Relaxed crystal structures

MnFeSe2 (P-4m2), relaxed in r2SCAN:
{"group": "P-4m2", "cell": {"a": 4.109, "c": 5.59}, "sites": [["Mn", "1a", 0, 0, 0], ["Fe", "1b", 0.5, 0.5, 0], ["Se", "2g", 0, 0.5, 0.2495]]}

MnFeSe2 (P-4m2), relaxed in r2SCAN:
{"group": "P-4m2", "cell": {"a": 4.248, "c": 5.561}, "sites": [["Mn", "1a", 0, 0, 0], ["Fe", "1b", 0.5, 0.5, 0], ["Se", "2g", 0, 0.5, 0.255]]}

Mn2VSe3 (P63/mcm), relaxed in r2SCAN:
{"group": "P6_3/mcm", "cell": {"a": 6.577, "c": 6.21}, "sites": [["V", "2b", 0, 0, 0], ["Mn", "4d", "1/3", "2/3", 0], ["Se", "6g", 0.3305, 0, 0.25]]}

NiMn2Se3 (P63/mcm), relaxed in r2SCAN:
{"group": "P6_3/mcm", "cell": {"a": 6.513, "c": 6.127}, "sites": [["Ni", "2b", 0, 0, 0], ["Mn", "4d", "1/3", "2/3", 0], ["Se", "6g", 0.3197, 0, 0.25]]}

Mn3Fe2Se6 (P31m), relaxed in r2SCAN:
{"group": "P31m", "cell": {"a": 6.993, "c": 6.601}, "sites": [["Fe", "2b", "1/3", "2/3", 0], ["Mn", "3c", 0.3224, 0, 0.5071], ["Se", "2b", "1/3", "2/3", 0.3678], ["Se", "1a", 0, 0, 0.3629], ["Se", "3c", 0.3549, 0, 0.8889]]}

Mn3Fe2Se6 (P-3m1), relaxed in r2SCAN:
{"group": "P-3m1", "cell": {"a": 3.842, "c": 18.985}, "sites": [["Mn", "1a", 0, 0, 0], ["Se", "2d", "1/3", "2/3", 0.0822], ["Mn", "2d", "2/3", "1/3", 0.167], ["Se", "2c", 0, 0, 0.2394], ["Fe", "2c", 0, 0, 0.362], ["Se", "2d", "1/3", "2/3", 0.4113]]}

Mn3Fe2Se6 (Pmm2), relaxed in r2SCAN:
{"group": "Pmm2", "cell": {"a": 3.975, "b": 11.932, "c": 5.809}, "sites": [["Mn", "2g", 0, 0.321, 0], ["Mn", "1d", 0.5, 0.5, 0.5056], ["Fe", "2h", 0.5, 0.1538, 0.5118], ["Se", "1c", 0.5, 0, 0.2739], ["Se", "2h", 0.5, 0.3226, 0.268], ["Se", "2g", 0, 0.1549, 0.7412], ["Se", "1b", 0, 0.5, 0.7697]]}
